Relaxed point defects in Si3N4 (P63/m)

Each is one defect in a periodic cell, named by the atoms that it adds and removes. Nearby atoms may have rearranged, and its site needn't be the most stable one. Unless it was free, the lattice is the bulk crystal's, which may come from another functional.

One N vacancy (N47Si36, charge +1), loosely relaxed in r2SCAN:
83
Lattice="7.6056 0 -5.8114 -3.8028 6.5866 -5.8114 3.8028 6.5866 5.8114" pbc="T T T"
N 5.188 4.606 -9.446
N 1.418 6.384 -9.446
N 4.825 8.799 -9.442
N 2.801 4.421 -7.986
Si 6.016 5.074 -8.002
Si 1.386 5.431 -7.99
Si 4.007 9.258 -7.979
Si 3.596 3.907 -6.536
N 5.21 4.594 -6.54
N 1.401 6.379 -6.538
Si 6.227 7.744 -6.548
Si 1.592 8.101 -6.533
N 4.822 8.757 -6.532
N 6.235 1.997 -5.086
Si 7.824 2.657 -5.084
N 0 4.39 -5.074
N 2.799 4.424 -5.088
Si -1.591 5.067 -5.089
Si 6.001 5.067 -5.086
Si 1.383 5.429 -5.087
N -1.427 6.796 -5.087
N 6.221 6.775 -5.088
N 2.427 8.553 -5.081
Si 4.01 9.259 -5.081
N 3.802 10.977 -5.098
N 6.59 10.994 -5.083
Si 5.187 12.013 -5.081
Si 5.393 1.52 -3.622
N 1.024 2.189 -3.632
N 3.805 2.195 -3.635
Si 3.599 3.906 -3.643
N 5.21 4.595 -3.632
N 1.396 6.377 -3.633
N 8.982 6.362 -3.632
Si -1.378 7.748 -3.641
Si 6.229 7.741 -3.623
Si 1.593 8.101 -3.63
N 0.001 8.782 -3.635
N 4.824 8.752 -3.635
N 7.607 8.779 -3.634
Si 7.4 10.499 -3.632
N 1.366 11.206 -3.636
N 6.232 1.967 -2.174
Si 0.204 2.671 -2.189
N 2.803 4.425 -2.191
N 7.606 4.39 -2.223
Si 6.017 5.075 -2.169
Si 1.389 5.424 -2.19
Si 8.993 5.425 -2.168
N -1.43 6.798 -2.19
N 6.197 6.792 -2.174
N 2.432 8.536 -2.173
Si 4.014 9.256 -2.18
N 3.803 10.976 -2.19
Si 2.209 11.655 -2.181
N 0.001 4.39 -2.121
Si 2.426 1.158 -0.725
N 1.024 2.212 -0.726
N 3.803 2.197 -0.727
Si 3.596 3.908 -0.737
N 5.175 4.619 -0.722
N 1.376 6.363 -0.728
N 9.02 6.38 -0.721
Si 6.222 7.745 -0.722
Si 1.589 8.104 -0.724
Si 9.194 8.104 -0.736
N 0 8.778 -0.727
N 4.826 8.77 -0.726
N 7.609 8.782 -0.726
Si -0.206 10.498 -0.722
N 1.379 11.196 -0.729
N 2.756 4.396 0.723
Si 6.015 5.071 0.73
Si 1.387 5.442 0.725
N 6.197 6.795 0.729
N 2.434 8.536 0.726
Si 4.013 9.26 0.725
Si 3.591 3.907 2.188
Si 6.221 7.743 2.18
Si 1.587 8.102 2.171
N 2.785 4.41 3.636
N 6.18 6.799 3.637
N 2.434 8.532 3.623

One N vacancy (N47Si36, charge -1), loosely relaxed in r2SCAN:
83
Lattice="7.6056 0 -5.8114 -3.8028 6.5866 -5.8114 3.8028 6.5866 5.8114" pbc="T T T"
N 5.162 4.723 -9.464
N 1.416 6.377 -9.448
N 4.837 8.665 -9.446
Si 6.013 5.064 -7.987
Si 1.383 5.428 -7.993
Si 4.038 9.228 -8.001
N 6.218 6.765 -7.824
Si 3.596 3.902 -6.546
N 5.187 4.579 -6.524
N 1.465 6.383 -6.545
Si 6.24 7.76 -6.466
Si 1.604 8.103 -6.544
N 4.823 8.763 -6.516
N 6.237 1.953 -5.094
Si 7.853 2.616 -5.09
N 2.795 4.407 -5.09
N 7.627 4.352 -5.08
N -0.028 4.539 -5.089
Si 6.032 5.046 -5.08
Si -1.547 5.538 -5.09
Si 1.419 5.451 -5.085
N 2.428 8.559 -5.081
Si 4.007 9.272 -5.077
N 3.786 10.988 -5.085
N 6.57 10.987 -5.081
Si 5.18 12.012 -5.087
N 6.212 6.782 -5.034
N 1.015 2.249 -3.674
N 3.803 2.193 -3.675
Si 5.395 1.514 -3.641
Si 3.599 3.904 -3.638
N 5.184 4.602 -3.63
N 1.473 6.375 -3.616
Si -1.36 7.541 -3.557
Si 6.224 7.752 -3.608
Si 1.598 8.099 -3.625
N -0.015 8.699 -3.634
N 4.816 8.772 -3.622
N 7.612 8.791 -3.618
Si 7.43 10.53 -3.642
N 1.351 11.144 -3.645
N 6.235 1.972 -2.189
Si 0.231 2.657 -2.178
N 0.009 4.377 -2.158
N 2.784 4.379 -2.18
N 7.614 4.372 -2.191
Si 6.013 5.047 -2.174
Si 1.391 5.416 -2.171
Si 9 5.412 -2.186
N 6.166 6.786 -2.172
N 2.424 8.572 -2.171
Si 4.002 9.292 -2.176
N 3.786 10.999 -2.187
N 6.583 10.987 -2.182
Si 2.178 11.671 -2.191
Si 2.443 0.969 -0.815
N 1.035 2.091 -0.734
N 3.796 2.124 -0.747
Si 3.578 3.839 -0.733
N 5.165 4.571 -0.733
N 1.442 6.374 -0.715
N 9.019 6.368 -0.736
Si 6.184 7.758 -0.743
Si 1.599 8.111 -0.715
Si 9.194 8.097 -0.734
N 0.017 8.8 -0.696
N 4.81 8.83 -0.717
N 7.594 8.767 -0.736
Si -0.18 10.53 -0.711
N 1.342 11.329 -0.707
N 2.775 4.35 0.721
Si 5.984 5.056 0.724
Si 1.397 5.406 0.727
N 6.145 6.788 0.673
N 2.43 8.583 0.729
Si 3.964 9.395 0.721
Si 6.193 7.774 2.092
Si 3.571 3.831 2.179
N 1.428 6.373 2.174
Si 1.599 8.11 2.174
N 6.16 6.785 3.45
N 2.774 4.365 3.628
N 2.434 8.552 3.629

One N vacancy (N47Si36, charge -3), loosely relaxed in r2SCAN:
83
Lattice="7.6056 0 -5.8114 -3.8028 6.5866 -5.8114 3.8028 6.5866 5.8114" pbc="T T T"
N 5.176 4.69 -9.493
N 1.43 6.378 -9.439
N 4.792 8.803 -9.393
Si 6.01 5.143 -8.059
Si 1.401 5.416 -7.987
Si 3.997 9.275 -7.973
N 6.13 6.836 -7.913
Si 3.615 3.913 -6.553
N 5.197 4.609 -6.559
N 1.541 6.358 -6.551
Si 6.199 7.773 -6.528
Si 1.572 8.08 -6.525
N 4.799 8.8 -6.505
N 6.235 1.965 -5.086
Si 7.858 2.647 -5.083
N 0.056 4.359 -5.105
N 2.814 4.395 -5.097
N 7.607 4.394 -5.08
Si 6.019 5.07 -5.102
Si 1.383 5.42 -5.087
Si -1.353 5.521 -5.094
N 6.179 6.803 -5.068
N 2.418 8.566 -5.076
Si 3.991 9.277 -5.068
N 3.784 10.995 -5.069
N 6.568 10.985 -5.089
Si 5.186 12.014 -5.08
Si -1.446 7.581 -3.794
N 1.003 2.186 -3.652
N 3.804 2.183 -3.656
Si 7.45 10.531 -3.658
Si 5.399 1.52 -3.629
Si 3.596 3.896 -3.643
N 5.178 4.617 -3.633
N 1.559 6.358 -3.619
N 9.02 6.372 -3.63
Si 6.212 7.756 -3.631
Si 1.578 8.086 -3.626
N -0.011 8.708 -3.631
N 4.804 8.769 -3.621
N 7.602 8.784 -3.638
N 1.358 11.172 -3.623
N 6.203 1.992 -2.165
Si 0.202 2.709 -2.198
N -0.004 4.43 -2.208
N 2.786 4.356 -2.174
Si 5.995 5.068 -2.169
Si 1.406 5.416 -2.184
Si 8.994 5.417 -2.176
N 6.18 6.796 -2.184
N 2.42 8.565 -2.171
Si 3.996 9.282 -2.17
N 3.8 10.993 -2.186
N 6.592 10.964 -2.196
N 7.587 4.414 -2.142
Si 2.191 11.701 -2.137
N 0.988 2.216 -0.774
N 3.778 2.098 -0.696
Si 3.565 3.805 -0.715
N 5.145 4.591 -0.725
N 1.436 6.371 -0.725
N 9.025 6.379 -0.727
Si 6.214 7.742 -0.733
Si 1.58 8.109 -0.724
Si 9.208 8.109 -0.73
N 4.809 8.742 -0.739
N -0.003 8.792 -0.7
N 7.607 8.77 -0.738
Si -0.161 10.528 -0.713
N 1.377 11.247 -0.7
Si 2.333 0.97 -0.551
N 2.776 4.368 0.733
Si 5.978 5.062 0.741
Si 1.391 5.411 0.727
N 6.174 6.791 0.705
N 2.432 8.525 0.723
Si 4 9.273 0.717
Si 3.582 3.83 2.191
Si 6.196 7.748 2.176
Si 1.586 8.106 2.17
N 2.775 4.386 3.637
N 6.142 6.809 3.559
N 2.417 8.562 3.616

One N vacancy (N47Si36, charge -2, atomic moments summing to 0.3 μB), loosely relaxed in r2SCAN:
83
Lattice="7.6056 0 -5.8114 -3.8028 6.5866 -5.8114 3.8028 6.5866 5.8114" pbc="T T T"
N 5.185 4.635 -9.425
N 1.425 6.373 -9.45
N 4.856 8.693 -9.441
Si 6.014 5.044 -7.989
Si 1.392 5.422 -7.993
Si 4.045 9.231 -8.007
N 6.202 6.753 -7.84
N 1.495 6.379 -6.553
Si 3.593 3.9 -6.54
N 5.188 4.57 -6.512
Si 6.232 7.743 -6.481
Si 1.601 8.098 -6.547
N 4.82 8.76 -6.518
N 6.24 1.955 -5.093
Si 7.866 2.606 -5.089
N 7.626 4.349 -5.074
N 2.777 4.401 -5.089
N -0.064 4.545 -5.092
Si 6.032 5.037 -5.077
Si 1.376 5.45 -5.086
Si -1.639 5.657 -5.095
N 2.427 8.558 -5.083
Si 4.006 9.269 -5.08
N 3.794 10.987 -5.09
N 6.586 10.974 -5.083
Si 5.2 12.003 -5.087
N 6.201 6.774 -5.039
N 1.013 2.249 -3.673
N 3.802 2.185 -3.674
N 1.357 11.144 -3.659
Si 5.398 1.511 -3.642
Si 3.59 3.899 -3.641
N 5.18 4.596 -3.628
N 1.495 6.371 -3.613
Si -1.362 7.509 -3.604
Si 6.222 7.743 -3.613
Si 1.595 8.095 -3.623
N -0.011 8.703 -3.617
N 4.817 8.766 -3.626
N 7.609 8.772 -3.618
Si 7.446 10.516 -3.634
N 6.239 1.973 -2.192
Si 0.242 2.658 -2.17
N 2.788 4.376 -2.18
N 7.609 4.376 -2.186
Si 6.009 5.045 -2.174
Si 1.395 5.415 -2.172
Si 9.001 5.408 -2.185
N 6.159 6.784 -2.171
N 2.433 8.557 -2.171
Si 4.004 9.289 -2.177
N 3.797 10.995 -2.204
N 6.58 10.969 -2.181
Si 2.181 11.653 -2.193
N 0.017 4.375 -2.147
Si 2.437 0.93 -0.768
N 3.798 2.121 -0.757
N 1.367 11.239 -0.751
N 1.058 2.116 -0.734
Si 3.579 3.828 -0.734
N 5.166 4.571 -0.735
N 1.442 6.37 -0.714
N 9.021 6.363 -0.734
Si 6.183 7.76 -0.739
Si 1.598 8.11 -0.714
Si 9.201 8.093 -0.732
N 0.008 8.781 -0.697
N 4.809 8.829 -0.716
N 7.598 8.762 -0.737
Si -0.165 10.515 -0.723
N 2.781 4.351 0.72
Si 5.988 5.055 0.719
Si 1.399 5.399 0.727
N 6.147 6.787 0.675
N 2.435 8.566 0.73
Si 3.953 9.416 0.723
Si 6.186 7.767 2.104
Si 3.578 3.826 2.18
N 1.427 6.367 2.175
Si 1.603 8.108 2.175
N 6.151 6.777 3.461
N 2.769 4.362 3.624
N 2.447 8.534 3.633

One N vacancy (N47Si36, atomic moments summing to 0.5 μB), loosely relaxed in r2SCAN:
83
Lattice="7.6056 0 -5.8114 -3.8028 6.5866 -5.8114 3.8028 6.5866 5.8114" pbc="T T T"
N 5.195 4.618 -9.438
N 1.428 6.393 -9.449
N 4.839 8.733 -9.42
N 2.805 4.428 -7.985
Si 6.025 5.07 -7.98
Si 1.389 5.437 -7.991
Si 4.01 9.264 -7.996
Si 3.614 3.926 -6.53
N 5.209 4.624 -6.522
N 1.405 6.38 -6.533
Si 6.205 7.783 -6.548
Si 1.599 8.106 -6.532
N 4.819 8.813 -6.543
N 6.276 2.019 -5.093
Si 7.914 2.681 -5.094
N 0.001 4.374 -5.069
N 2.796 4.424 -5.085
Si -1.583 5.065 -5.085
Si 6.032 5.181 -5.08
Si 1.38 5.422 -5.083
N -1.383 6.785 -5.085
N 6.074 6.9 -5.081
N 2.438 8.546 -5.074
Si 4.009 9.278 -5.078
N 3.8 10.995 -5.095
N 6.598 11.002 -5.082
Si 5.193 12.021 -5.084
N 8.926 6.327 -3.653
Si 5.42 1.537 -3.638
N 1.032 2.17 -3.638
N 3.825 2.208 -3.642
Si 3.613 3.925 -3.641
N 5.202 4.635 -3.641
N 1.389 6.366 -3.626
Si -1.357 7.73 -3.628
Si 6.201 7.789 -3.616
Si 1.595 8.093 -3.622
N 0.01 8.784 -3.63
N 4.813 8.814 -3.612
N 7.609 8.786 -3.628
Si 7.411 10.504 -3.628
N 6.238 1.969 -2.173
Si 0.21 2.631 -2.19
N 2.799 4.42 -2.189
N 7.598 4.393 -2.238
Si 6.009 5.09 -2.182
Si 1.377 5.409 -2.175
Si 8.987 5.43 -2.181
N -1.405 6.793 -2.169
N 6.186 6.814 -2.177
N 2.434 8.508 -2.157
Si 4 9.266 -2.159
N 3.8 10.984 -2.176
Si 2.21 11.66 -2.186
N 0.001 4.353 -2.117
N 1.036 2.124 -0.758
Si 2.454 1.139 -0.733
N 3.815 2.201 -0.727
Si 3.582 3.92 -0.72
N 5.173 4.63 -0.726
N 1.316 6.32 -0.71
N 9.019 6.385 -0.723
Si 6.235 7.759 -0.724
Si 1.575 8.047 -0.711
Si 9.216 8.114 -0.729
N 0.006 8.783 -0.728
N 4.831 8.775 -0.719
N 7.624 8.795 -0.723
Si -0.2 10.5 -0.727
N 1.381 11.211 -0.728
N 2.736 4.399 0.723
Si 6.011 5.083 0.724
Si 1.148 5.275 0.726
N 6.211 6.804 0.723
N 2.432 8.51 0.725
Si 4.006 9.241 0.73
Si 3.576 3.917 2.168
N 5.168 4.625 2.172
Si 6.247 7.75 2.174
Si 1.573 8.051 2.161
N 2.787 4.417 3.635
N 6.226 6.792 3.619
N 2.434 8.503 3.606

One N vacancy (N47Si36, charge +2, atomic moments summing to 0.4 μB), loosely relaxed in r2SCAN:
83
Lattice="7.6056 0 -5.8114 -3.8028 6.5866 -5.8114 3.8028 6.5866 5.8114" pbc="T T T"
N 5.184 4.614 -9.436
N 1.408 6.381 -9.449
N 4.836 8.738 -9.431
Si 6.014 5.075 -7.994
Si 1.372 5.433 -7.993
Si 4.001 9.257 -7.991
Si 3.537 3.878 -6.551
N 5.133 4.629 -6.552
Si 6.231 7.778 -6.565
N 1.405 6.377 -6.538
Si 1.606 8.095 -6.53
N 4.82 8.77 -6.545
N 6.216 1.975 -5.087
Si 7.843 2.431 -5.084
N -0.001 4.389 -5.059
N 2.778 4.411 -5.087
Si -1.592 5.058 -5.084
Si 5.669 5.233 -5.087
Si 1.371 5.434 -5.084
N -1.406 6.784 -5.087
N 6.195 6.817 -5.087
N 2.441 8.543 -5.082
Si 4.014 9.265 -5.085
N 3.803 10.977 -5.111
N 6.589 11.008 -5.086
Si 5.182 12.016 -5.086
Si 5.374 1.509 -3.613
N 1.021 2.189 -3.624
N 3.792 2.181 -3.636
Si 3.541 3.875 -3.63
N 5.135 4.628 -3.62
N 1.401 6.37 -3.622
N 9.027 6.397 -3.624
Si -1.339 7.72 -3.636
Si 6.229 7.776 -3.606
Si 1.609 8.095 -3.632
N 0.015 8.773 -3.633
N 4.823 8.767 -3.633
N 7.607 8.796 -3.636
Si 7.392 10.515 -3.636
N 1.379 11.198 -3.637
N 7.602 4.39 -2.282
N 6.225 1.974 -2.181
Si 0.205 2.67 -2.179
N 2.769 4.393 -2.174
Si 6.017 5.08 -2.179
Si 1.38 5.424 -2.177
Si 8.995 5.421 -2.179
N -1.398 6.793 -2.175
N 6.2 6.795 -2.184
N 2.437 8.551 -2.18
Si 4.017 9.267 -2.177
N 3.8 10.978 -2.183
N 6.574 10.994 -2.186
Si 2.21 11.646 -2.179
N -0.006 4.388 -2.071
Si 2.461 1.128 -0.734
N 1.031 2.149 -0.737
N 3.816 2.186 -0.727
Si 3.614 3.889 -0.749
N 5.182 4.612 -0.738
N 1.419 6.397 -0.732
N 9.012 6.375 -0.733
Si 6.209 7.73 -0.719
Si 1.596 8.147 -0.731
Si 9.175 8.095 -0.746
N 0.003 8.795 -0.725
N 4.829 8.772 -0.724
N 7.595 8.769 -0.727
Si -0.208 10.514 -0.721
N 1.379 11.197 -0.725
N 2.805 4.393 0.725
Si 6.015 5.062 0.723
Si 1.597 5.567 0.727
N 6.181 6.785 0.728
N 2.435 8.556 0.727
Si 4.019 9.265 0.728
Si 3.617 3.893 2.202
Si 6.209 7.727 2.179
Si 1.591 8.146 2.178
N 2.782 4.401 3.629
N 6.193 6.783 3.629
N 2.424 8.564 3.636
